Relaxed structures: Pna21 CdP2(010) on P3221 SiO2(10-10)

1 cell of CdP2(010) on 2 of SiO2(10-10), with [001] along [0001]; the film is strained by +4.1% and −1.7% in the plane and −0.9% along its normal. The learned potential PET-MAD placed the film on the substrate, for up to three pairs of terminations. DFT then relaxed up to 6 Å on each side of the interface, with the rest of the substrate held and the rest of the film rigid, and the same atoms of each slab alone.

The interface (14 Cd, 60 O, 28 P and 30 Si atoms), relaxed in r2SCAN+rVV10:
132
Lattice="0 5.3827 0 -9.748 0 0 0 0 56" pbc="T T F"
O -5.275 4.505 7.471
O -0.401 4.505 7.471
Si -4.905 3.753 8.722
Si -0.031 3.753 8.722
O -5.613 2.419 9.264
O -0.739 2.419 9.264
O -8.673 4.196 9.818
O -3.799 4.196 9.818
O -7.62 1.178 10.408
O -2.746 1.178 10.408
Si -6.153 1.794 10.653
Si -1.279 1.794 10.653
Si -8.588 5.38 10.929
Si -3.714 5.38 10.929
O -5.193 0.599 11.16
O -0.319 0.599 11.16
O -6.186 2.972 11.756
O -1.312 2.972 11.756
O -8.052 4.76 12.313
O -3.178 4.76 12.313
Si -7.129 3.579 12.916
Si -2.255 3.579 12.916
O -8.072 2.396 13.48
O -3.198 2.396 13.48
O -6.204 4.193 14.081
O -1.33 4.193 14.081
O -5.219 1.19 14.649
O -0.345 1.19 14.649
Si -8.616 1.794 14.875
Si -3.742 1.794 14.875
Si -6.179 0 15.175
Si -1.305 0 15.175
O -7.656 0.604 15.401
O -2.782 0.604 15.401
O -8.641 2.984 15.969
O -3.767 2.984 15.969
O -5.636 4.779 16.567
O -0.762 4.779 16.567
Si -9.575 3.588 17.136
Si -4.701 3.588 17.136
O -5.636 2.398 17.704
O -0.762 2.398 17.704
O -8.641 4.193 18.302
O -3.767 4.193 18.302
O -7.656 1.19 18.87
O -2.782 1.19 18.87
Si -6.179 1.794 19.096
Si -1.305 1.794 19.096
Si -8.616 0 19.396
Si -3.742 0 19.396
O -5.219 0.604 19.622
O -0.345 0.604 19.622
O -6.204 2.984 20.19
O -1.33 2.984 20.19
O -8.073 4.779 20.788
O -3.199 4.779 20.788
Si -7.138 3.588 21.357
Si -2.264 3.588 21.357
O -8.073 2.398 21.925
O -3.199 2.398 21.925
O -6.204 4.193 22.523
O -1.33 4.193 22.523
O -5.219 1.19 23.091
O -0.345 1.19 23.091
Si -8.616 1.794 23.317
Si -3.742 1.794 23.317
Si -1.318 0.018 23.593
Si -6.16 5.353 23.652
O -2.791 0.606 23.838
O -7.632 0.622 23.869
O -3.783 3.034 24.287
O -8.639 2.991 24.491
O -5.702 4.623 25.047
O -0.691 4.929 24.981
Si -4.564 3.564 25.573
Si -9.529 3.782 25.621
O -0.838 2.672 26.155
O -3.361 4.392 26.238
O -5.074 2.264 26.427
O -8.791 4.609 26.875
O -2.135 0.889 27.724
O -6.947 0.971 27.72
Si -1.252 2.244 27.656
Si -2.981 4.882 27.708
Si -5.35 1.427 27.845
Si -8.465 0.425 27.976
O -4.483 0.032 28.197
O -9.515 1.686 28.174
O -2.058 3.586 28.275
O -5.001 2.417 29.031
Cd -6.539 3.442 29.893
P -8.34 5.054 30.114
P -0.273 4.03 31.072
P -7.523 1.414 31.193
Cd -5.176 0.777 31.889
P -8.943 2.53 32.344
P -3.431 2.525 32.346
Cd -0.546 0.38 33.011
P -4.904 3.979 33.217
P -2.644 1.369 34.023
Cd -7.214 3.29 34.172
P -3.919 5.106 34.829
P -8.75 5.151 35.075
Cd -2.344 3.264 35.757
P -7.556 1.416 35.959
P -0.122 4.113 36.636
Cd -5.33 0.583 36.839
P -8.662 2.451 37.5
P -3.79 2.454 37.767
Cd -0.462 0.586 38.433
P -4.999 4.113 38.637
P -2.687 1.419 39.311
Cd -7.222 3.261 39.511
P -3.88 5.147 40.183
P -8.752 5.146 40.442
Cd -2.344 3.264 41.111
P -7.556 1.416 41.313
P -0.122 4.113 41.99
Cd -5.33 0.583 42.193
P -8.662 2.451 42.854
P -3.818 2.464 43.081
Cd -0.433 0.594 43.79
P -4.997 4.13 43.992
P -2.712 1.376 44.608
Cd -7.175 3.192 44.908
P -4.034 5.234 45.603
P -8.627 5.227 45.728
Cd -2.231 3.472 45.98
P -7.356 1.392 46.764
P -0.078 4.061 47.154
P -8.414 2.651 48.204
Cd -0.218 0.759 48.514

The strained slab of Pna21 CdP2(010) alone (14 Cd and 28 P atoms), relaxed in r2SCAN+rVV10:
42
Lattice="0 5.3827 0 -9.748 0 0 0 0 33.6" pbc="T T F"
Cd -7.448 3.451 7.27
P -8.941 0.008 7.537
P -7.514 1.371 8.614
P -0.251 4.104 8.971
Cd -5.332 0.809 9.802
P -8.697 2.555 10.033
P -3.547 2.579 10.156
Cd -0.431 0.525 10.84
P -4.889 4.079 11.16
P -2.596 1.464 11.778
Cd -7.172 3.315 12.014
P -3.783 5.182 12.683
P -8.697 5.191 12.898
Cd -2.264 3.288 13.582
P -7.476 1.44 13.784
P -0.042 4.137 14.461
Cd -5.25 0.607 14.664
P -8.582 2.475 15.325
P -3.71 2.478 15.592
Cd -0.382 0.61 16.258
P -4.918 4.137 16.462
P -2.606 1.443 17.137
Cd -7.142 3.285 17.336
P -3.8 5.171 18.009
P -8.672 5.17 18.267
Cd -2.264 3.288 18.936
P -7.476 1.44 19.138
P -0.042 4.137 19.815
Cd -5.25 0.607 20.018
P -8.582 2.475 20.679
P -3.738 2.488 20.907
Cd -0.353 0.618 21.615
P -4.917 4.154 21.817
P -2.632 1.4 22.434
Cd -7.095 3.216 22.734
P -3.954 5.258 23.428
P -8.546 5.251 23.553
Cd -2.151 3.496 23.805
P -7.276 1.416 24.589
P -9.746 4.085 24.979
P -8.334 2.675 26.03
Cd -0.138 0.783 26.339

The interface (14 Cd, 60 O, 28 P and 30 Si atoms), relaxed in r2SCAN+rVV10:
132
Lattice="0 5.3827 0 -9.748 0 0 0 0 53.76" pbc="T T F"
O -8.764 3.945 6.922
O -3.89 3.945 6.922
O -6.995 0.761 7.16
O -2.122 0.761 7.16
Si -8.28 5.165 7.711
Si -3.406 5.165 7.711
Si -5.91 1.584 7.929
Si -1.036 1.584 7.929
O -9.342 1.032 8.017
O -4.468 1.032 8.017
O -6.19 2.802 8.873
O -1.316 2.802 8.873
O -7.778 4.863 9.275
O -2.904 4.863 9.275
Si -7.112 3.586 9.97
Si -2.238 3.586 9.97
O -8.122 2.469 10.545
O -3.248 2.469 10.545
O -6.176 4.16 11.157
O -1.302 4.16 11.157
O -5.216 1.18 11.68
O -0.342 1.18 11.68
Si -8.619 1.802 11.925
Si -3.745 1.802 11.925
Si -6.179 0 12.226
Si -1.305 0 12.226
O -7.656 0.604 12.452
O -2.782 0.604 12.452
O -8.641 2.984 13.02
O -3.767 2.984 13.02
O -5.636 4.779 13.618
O -0.762 4.779 13.618
Si -9.575 3.588 14.186
Si -4.701 3.588 14.186
O -5.636 2.398 14.754
O -0.762 2.398 14.754
O -8.641 4.193 15.352
O -3.767 4.193 15.352
O -7.656 1.19 15.921
O -2.782 1.19 15.921
Si -6.179 1.794 16.147
Si -1.305 1.794 16.147
Si -8.616 0 16.447
Si -3.742 0 16.447
O -5.219 0.604 16.673
O -0.345 0.604 16.673
O -6.204 2.984 17.241
O -1.33 2.984 17.241
O -8.073 4.779 17.839
O -3.199 4.779 17.839
Si -7.138 3.588 18.407
Si -2.264 3.588 18.407
O -8.073 2.398 18.975
O -3.199 2.398 18.975
O -6.204 4.193 19.573
O -1.33 4.193 19.573
O -5.219 1.19 20.142
O -0.345 1.19 20.142
Si -8.616 1.794 20.368
Si -3.742 1.794 20.368
Si -6.179 0 20.668
Si -1.305 0 20.668
O -7.656 0.604 20.894
O -2.782 0.604 20.894
O -8.641 2.984 21.462
O -3.767 2.984 21.462
O -0.831 4.713 22.058
O -5.622 4.795 22.058
Si -9.546 3.608 22.625
Si -4.642 3.652 22.65
O -0.558 2.33 23.29
O -5.552 2.511 23.333
O -8.65 4.365 23.71
O -3.648 4.36 23.721
O -7.619 1.256 24.334
O -2.764 1.433 24.352
Si -6.139 1.854 24.69
Si -1.265 1.919 24.668
Si -3.662 0.151 24.837
Si -8.549 0.074 24.895
O -5.166 0.624 25.118
O -0.471 0.488 25.247
O -1.164 3.163 25.673
O -6.191 2.946 25.865
O -8.074 4.693 26.187
O -2.881 5.032 26.163
Si -1.352 4.591 26.428
O -8.505 2.089 26.835
Si -7.475 3.291 26.858
O -0.754 4.766 27.847
Cd -8.767 0.719 28.588
P -7.131 4.081 28.908
P -5.288 5.107 29.44
Cd -0.632 3.318 29.974
P -7.804 2.459 30.235
P -2.068 1.365 30.776
P -6.148 1.226 30.881
Cd -4.881 3.471 31.447
P -0.533 5.314 31.586
P -2.772 2.541 32.467
Cd -7.984 0.548 32.649
P -1.472 4.188 33.226
P -6.428 4.085 33.516
Cd -3.079 0.596 34.195
P -7.615 2.445 34.397
P -5.301 5.13 35.074
Cd -0.093 3.278 35.277
P -6.509 1.41 35.938
P -1.633 1.407 36.205
Cd -4.961 3.275 36.871
P -0.424 5.13 37.075
P -2.736 2.442 37.749
Cd -7.949 0.6 37.949
P -1.543 4.097 38.621
P -6.419 4.097 38.88
Cd -3.079 0.596 39.549
P -7.615 2.445 39.751
P -5.301 5.13 40.428
Cd -0.093 3.278 40.631
P -6.509 1.41 41.292
P -1.605 1.397 41.519
Cd -4.99 3.267 42.228
P -0.426 5.113 42.43
P -2.711 2.485 43.046
Cd -7.996 0.669 43.346
P -1.389 4.01 44.041
P -6.544 4.016 44.166
Cd -3.192 0.389 44.418
P -7.814 2.469 45.202
P -5.345 5.183 45.592
P -6.757 1.21 46.642
Cd -5.205 3.102 46.952
